Relaxed structures: P21/c LaTaO4(001) on Pnma YScO3(100)

1 cell of LaTaO4(001) on 1 of YScO3(100), with [010] along [001]; the film is strained by +3.6% and −2.6% in the plane and +0.7% along its normal. The learned potential PET-MAD placed the film on the substrate, for up to three pairs of terminations. DFT then relaxed up to 6 Å on each side of the interface, with the rest of the substrate held and the rest of the film rigid, and the same atoms of each slab alone.

The interface (10 La, 82 O, 14 Sc, 10 Ta and 14 Y atoms), relaxed in r2SCAN+rVV10:
130
Lattice="5.4169 0 0 0 7.8883 0 0 0 51.84" pbc="T T F"
O 3.432 0.138 6.751
O 3.432 3.809 6.75
O 0.574 1.974 7.198
Y 2.796 5.918 7.424
Sc 5.248 0.116 7.607
Sc 5.247 3.831 7.607
Y 2.654 1.975 7.762
O 4.911 5.918 7.761
O 1.573 4.487 8.706
O 1.574 7.346 8.706
O 4.4 0.506 9.355
O 4.399 3.435 9.354
O 1.989 1.973 10.029
Y 0.148 5.917 10.022
Sc 2.673 0.02 10.391
Sc 2.672 3.925 10.392
O 3.386 5.917 10.639
Y 5.303 1.973 10.782
O 1.044 4.484 11.537
O 1.046 7.349 11.537
O 3.734 0.532 12.148
O 3.734 3.413 12.148
O 0.702 1.972 12.924
Y 2.606 5.916 12.886
Sc 0 0 13.25
Sc 0 3.944 13.25
Y 2.811 1.972 13.613
O 4.715 5.916 13.575
O 1.683 4.476 14.351
O 1.683 7.357 14.351
O 4.392 0.532 15.005
O 4.392 3.413 15.005
Y 0.102 5.916 15.743
O 2.006 1.972 15.781
Sc 2.708 0 16.107
Sc 2.708 3.944 16.107
O 3.41 5.916 16.433
Y 5.314 1.972 16.471
O 1.025 4.476 17.209
O 1.025 7.357 17.209
O 3.734 0.532 17.863
O 3.734 3.413 17.863
O 0.702 1.972 18.638
Y 2.606 5.916 18.601
Sc 0 0 18.964
Sc 0 3.944 18.964
Y 2.811 1.972 19.328
O 4.715 5.916 19.29
O 1.683 4.476 20.066
O 1.683 7.357 20.066
O 4.326 3.394 20.656
O 4.373 0.438 20.758
Y 0.067 5.981 21.379
O 2.16 1.942 21.51
Y 0.078 1.969 21.939
Sc 2.734 3.971 21.886
Sc 2.705 7.855 21.988
O 3.38 5.923 22.256
O 0.811 4.298 22.578
O 0.839 7.478 22.828
O 3.479 3.548 23.779
O 3.343 0.294 24.065
O 0.45 1.986 24.109
Sc 5.386 3.957 24.284
Sc 5.295 0.054 24.564
Y 2.782 5.877 24.684
O 4.921 5.891 25.006
O 1.574 4.166 25.431
Y 2.429 2.118 25.485
O 0.998 0.438 26.182
O 2.643 6.193 26.891
O 4.186 2.045 27.009
La 0.413 5.11 27.307
O 1.371 2.752 27.639
Ta 0.272 1.158 27.877
O 4.831 7.29 28.192
O 2.018 0.396 28.733
Ta 3.029 6.655 28.75
O 4.21 4.879 28.968
O 1.658 5.351 29.244
La 2.999 2.936 29.412
O 5.1 1.651 29.747
O 3.404 6.933 30.693
La 0.05 5.603 31.011
O 1.53 3.103 31.251
O 4.345 3.537 31.528
Ta 0.096 1.908 31.706
O 1.074 0.233 31.821
O 3.806 1.145 32.451
Ta 2.81 7.364 32.591
O 1.636 5.723 32.772
O 4.23 6.137 33.017
La 2.772 3.67 33.296
O 0.654 2.349 33.658
O 2.434 7.712 34.478
La 0.32 6.387 34.838
O 4.278 3.921 35.118
O 1.453 4.334 35.361
Ta 0.281 2.693 35.538
O 4.703 1.021 35.686
O 1.99 1.944 36.3
Ta 2.99 0.276 36.438
O 4.162 6.521 36.618
O 1.566 6.941 36.864
La 3.026 4.471 37.143
O 5.141 3.146 37.505
O 3.366 0.622 38.326
La 0.06 7.19 38.685
O 1.518 4.722 38.965
O 4.342 5.133 39.206
Ta 0.099 3.493 39.384
O 1.097 1.824 39.534
O 3.76 2.744 40.111
Ta 2.819 1.043 40.177
O 1.68 7.298 40.438
O 4.271 7.822 40.715
La 2.746 5.149 41.008
O 0.615 3.953 41.322
O 2.312 1.446 42.109
La 0.305 7.859 42.594
O 4.307 5.6 42.79
O 1.547 5.886 43.071
O 4.669 2.648 43.373
Ta 0.259 4.293 43.416
Ta 2.889 1.761 43.847
O 2.051 3.502 44.129
O 4.098 0.243 44.232
O 1.623 0.63 44.6
La 3.104 6.099 44.74
O 5.13 4.891 45.097

The strained slab of P21/c LaTaO4(001) alone (10 La, 40 O and 10 Ta atoms), relaxed in r2SCAN+rVV10:
60
Lattice="5.4169 0 0 0 7.8883 0 0 0 32" pbc="T T F"
O 2.368 6.008 6.894
La 0.381 4.765 7.256
O 4.315 2.375 7.405
O 1.373 2.737 7.742
O 4.728 7.376 7.854
Ta 0.157 1.221 8.143
O 1.935 0.346 8.634
Ta 2.94 6.587 8.577
O 4.233 5.003 8.921
O 1.596 5.273 9.217
La 2.995 3.023 9.396
O 4.997 1.53 9.883
O 3.304 6.932 10.669
La 0.019 5.715 10.991
O 1.533 3.058 11.27
O 4.364 3.579 11.547
Ta 0.086 1.942 11.814
O 1.022 0.24 11.891
O 3.783 1.161 12.463
Ta 2.787 7.379 12.604
O 1.613 5.738 12.785
O 4.208 6.153 13.03
La 2.749 3.685 13.308
O 0.631 2.364 13.671
O 2.412 7.727 14.491
La 0.298 6.402 14.851
O 4.256 3.936 15.13
O 1.43 4.35 15.374
Ta 0.258 2.709 15.551
O 4.68 1.037 15.699
O 1.967 1.96 16.312
Ta 2.967 0.291 16.451
O 4.139 6.536 16.631
O 1.543 6.957 16.877
La 3.004 4.487 17.156
O 5.118 3.161 17.518
O 3.343 0.637 18.339
La 0.037 7.206 18.698
O 1.496 4.737 18.977
O 4.319 5.149 19.219
Ta 0.077 3.509 19.397
O 1.075 1.84 19.547
O 3.737 2.76 20.124
Ta 2.796 1.058 20.19
O 1.657 7.313 20.451
O 4.248 7.837 20.728
La 2.723 5.165 21.021
O 0.592 3.968 21.334
O 2.289 1.461 22.122
La 0.283 7.875 22.607
O 4.284 5.615 22.803
O 1.524 5.901 23.084
O 4.646 2.664 23.386
Ta 0.236 4.309 23.429
Ta 2.866 1.777 23.86
O 2.029 3.517 24.142
O 4.075 0.259 24.245
O 1.6 0.645 24.613
La 3.082 6.114 24.753
O 5.107 4.907 25.11
